Relaxed surfaces of FeRuAlV (P4/nmm)

Miller indices refer to the conventional cell with roughly a = 4.1 Å, c = 5.8 Å. A slab's termination, or an adsorbate's site, needn't be the most stable one. Unless it was free, the lattice is the bulk crystal's, which may come from another functional.

A (100) slab (6 Al, 6 Fe, 6 Ru and 6 V atoms), relaxed in r2SCAN:
24
Lattice="4.1183 0 0 0 5.8186 0 0 0 24.8559" pbc="T T F"
Al 2.059 1.418 7.13
Ru 0 2.93 7.296
V 2.059 4.486 7.412
Fe 0 0.063 7.455
Fe 2.059 0.012 9.337
V 0 1.399 9.274
Ru 2.059 2.913 9.321
Al 0 4.423 9.366
Fe 0 0.004 11.413
Al 2.059 1.401 11.403
Ru 0 2.913 11.398
V 2.059 4.435 11.404
Fe 2.059 5.815 13.442
V 0 1.384 13.451
Ru 2.059 2.905 13.458
Al 0 4.418 13.453
Al 2.059 1.396 15.49
Ru 0 2.906 15.535
Fe 0 5.807 15.518
V 2.059 4.42 15.582
V 0 1.332 17.444
Fe 2.059 5.755 17.401
Ru 2.059 2.888 17.56
Al 0 4.4 17.726

A (112) slab (10 Al, 10 Fe, 10 Ru and 10 V atoms), relaxed in r2SCAN:
40
Lattice="5.8242 0 0 0 8.2327 0 0 0 22.8805" pbc="T T F"
Al 1.456 8.142 7.114
Al 1.456 4.179 7.206
Ru 0.03 2.075 7.37
Ru 2.882 2.075 7.37
V 4.368 8.141 7.397
V 4.368 4.168 7.483
Fe 0.001 6.141 7.475
Fe 2.911 6.141 7.475
V 1.456 6.112 9.279
Ru 0.009 0.005 9.371
Ru 2.903 0.005 9.371
V 1.456 2.101 9.362
Al 4.368 2.093 9.426
Fe 2.916 4.098 9.373
Fe 5.821 4.098 9.373
Al 4.368 6.124 9.398
Fe 2.92 2.052 11.44
Fe 5.817 2.052 11.44
Al 1.456 4.055 11.384
V 4.368 4.057 11.403
Ru 0.009 6.169 11.44
Ru 2.903 6.169 11.44
Al 1.456 0.049 11.496
V 4.368 0.047 11.478
Fe 2.916 0.007 13.508
Fe 5.821 0.007 13.508
V 1.456 2.003 13.518
Al 4.368 2.012 13.455
Ru 0.009 4.1 13.509
Ru 2.903 4.1 13.509
Al 4.368 6.213 13.483
V 1.456 6.225 13.601
Fe 0.001 6.196 15.406
Fe 2.911 6.196 15.406
V 4.368 8.169 15.398
Ru 0.03 2.029 15.51
Ru 2.882 2.029 15.51
V 4.368 4.196 15.484
Al 1.456 8.158 15.674
Al 1.456 4.195 15.766

A (113) slab (28 Al, 28 Fe, 28 Ru and 28 V atoms), relaxed in r2SCAN:
112
Lattice="5.8242 0 0 0 20.9932 0 0 0 25.8598" pbc="T T F"
Al 4.368 2.025 7.557
Al 1.456 12.591 7.562
Fe 3.043 20.974 7.563
Fe 5.693 20.974 7.563
V 4.368 12.739 7.74
V 1.456 1.791 7.801
Ru 0.024 14.613 8.098
Ru 2.888 14.613 8.098
Ru 2.919 4.024 8.184
Ru 5.818 4.024 8.184
Al 4.368 6.083 8.406
Al 1.456 16.726 8.364
V 1.456 6.03 8.684
V 4.368 16.673 8.653
Fe 0.003 7.953 9.024
Fe 2.909 7.953 9.024
Al 4.368 9.972 9.043
Fe 2.947 18.591 8.977
Fe 5.79 18.591 8.977
V 1.456 9.897 9.237
Al 1.456 20.508 9.326
V 4.368 20.544 9.286
Ru 2.919 12.079 9.571
Ru 5.818 12.079 9.571
Ru 0 1.623 9.77
Ru 2.912 1.623 9.77
V 4.368 3.666 10.135
V 1.456 14.193 10.055
Al 4.368 14.171 10.119
Al 1.456 3.649 10.217
Fe 0 5.616 10.538
Fe 2.912 5.616 10.538
Fe 0.002 16.181 10.461
Fe 2.911 16.181 10.461
V 4.368 7.596 10.805
V 1.456 18.142 10.81
Al 1.456 7.609 10.919
Al 4.368 18.171 10.906
Ru 2.918 9.7 11.241
Ru 5.818 9.7 11.241
Ru 0.006 20.21 11.404
Ru 2.907 20.21 11.404
V 4.368 11.727 11.699
Al 1.456 11.752 11.693
V 1.456 1.247 11.831
Al 4.368 1.254 11.859
Fe 0.003 13.721 12.042
Fe 2.91 13.721 12.042
Fe 0.005 3.221 12.199
Fe 2.907 3.221 12.199
Al 1.456 15.711 12.419
V 4.368 15.72 12.434
V 1.456 5.195 12.524
Al 4.368 5.2 12.516
Ru 2.919 7.262 12.93
Ru 5.817 7.262 12.93
Ru 0.006 17.758 12.93
Ru 2.906 17.758 12.93
V 1.456 9.329 13.336
Al 4.368 9.324 13.344
Al 1.456 19.806 13.441
V 4.368 19.796 13.426
Fe 0.005 11.303 13.661
Fe 2.907 11.303 13.661
Fe 0.003 0.802 13.818
Fe 2.91 0.802 13.818
V 1.456 13.277 14.028
Al 4.368 13.27 14.001
Al 1.456 2.771 14.167
V 4.368 2.796 14.16
Ru 0.006 15.307 14.456
Ru 2.907 15.307 14.456
Ru 2.918 4.823 14.619
Ru 5.818 4.823 14.619
Al 1.456 6.914 14.94
Al 4.368 17.346 14.954
V 1.456 17.375 15.049
V 4.368 6.928 15.054
Fe 0 8.908 15.322
Fe 2.912 8.908 15.322
Fe 0.002 19.336 15.399
Fe 2.911 19.336 15.399
Al 1.456 10.875 15.643
Al 4.368 0.353 15.741
V 4.368 10.858 15.725
V 1.456 0.33 15.805
Ru 0 12.9 16.09
Ru 2.912 12.9 16.09
Ru 2.919 2.445 16.289
Ru 5.818 2.445 16.289
Al 1.456 15.009 16.534
V 1.456 4.626 16.622
V 4.368 14.973 16.574
Al 4.368 4.552 16.817
Fe 0.003 6.571 16.836
Fe 2.909 6.571 16.836
Fe 2.947 16.926 16.882
Fe 5.79 16.926 16.882
V 1.456 8.493 17.176
V 4.368 18.844 17.207
Al 4.368 8.441 17.454
Al 1.456 18.791 17.496
Ru 2.919 10.499 17.676
Ru 5.818 10.499 17.676
Ru 0.024 20.904 17.761
Ru 2.888 20.904 17.761
V 4.368 1.784 18.12
V 1.456 12.733 18.059
Al 1.456 1.933 18.298
Al 4.368 12.498 18.303
Fe 3.043 14.543 18.296
Fe 5.693 14.543 18.296

A (111) slab (16 Al, 16 Fe, 16 Ru and 16 V atoms), relaxed in r2SCAN:
64
Lattice="5.8242 0 0 0 13.0132 0 0 0 24.9767" pbc="T T F"
Fe 2.972 0.024 7.608
Fe 5.764 0.024 7.608
Al 4.368 11.074 7.8
Al 1.456 4.614 7.985
V 1.456 11.264 8.057
V 4.368 4.473 8.169
Ru 0.026 2.629 8.561
Ru 2.886 2.629 8.561
Ru 0.004 9.199 8.617
Ru 2.909 9.199 8.617
Al 4.368 7.142 9.065
V 4.368 0.565 9.211
V 1.456 7.189 9.239
Al 1.456 0.633 9.312
Fe 2.942 5.208 9.879
Fe 5.794 5.208 9.879
Fe 0.004 11.707 9.903
Fe 2.908 11.707 9.903
V 1.456 3.301 10.519
V 4.368 9.813 10.487
Al 4.368 3.277 10.576
Al 1.456 9.799 10.575
Ru 2.914 1.311 11.22
Ru 5.822 1.311 11.22
Ru 2.917 7.77 11.154
Ru 5.819 7.77 11.154
Al 1.456 5.772 11.825
V 4.368 5.795 11.813
V 1.456 12.282 11.804
Al 4.368 12.284 11.817
Fe 2.918 3.91 12.489
Fe 5.818 3.91 12.489
Fe 0.006 10.397 12.488
Fe 2.906 10.397 12.488
Al 1.456 2.023 13.159
V 4.368 2.025 13.173
V 1.456 8.512 13.164
Al 4.368 8.535 13.152
Ru 0.005 6.536 13.823
Ru 2.907 6.536 13.823
Ru 0.002 12.995 13.756
Ru 2.91 12.995 13.756
Al 4.368 4.507 14.402
Al 1.456 11.029 14.401
V 1.456 4.494 14.49
V 4.368 11.005 14.457
Fe 2.916 2.599 15.074
Fe 5.82 2.599 15.074
Fe 0.03 9.099 15.098
Fe 2.882 9.099 15.098
Al 4.368 0.661 15.665
V 4.368 7.117 15.738
V 1.456 0.728 15.766
Al 1.456 7.164 15.912
Ru 2.916 5.107 16.36
Ru 5.821 5.107 16.36
Ru 2.938 11.678 16.415
Ru 5.798 11.678 16.415
V 1.456 9.834 16.808
V 4.368 3.042 16.92
Al 4.368 9.692 16.992
Al 1.456 3.232 17.176
Fe 0.06 1.269 17.369
Fe 2.852 1.269 17.369
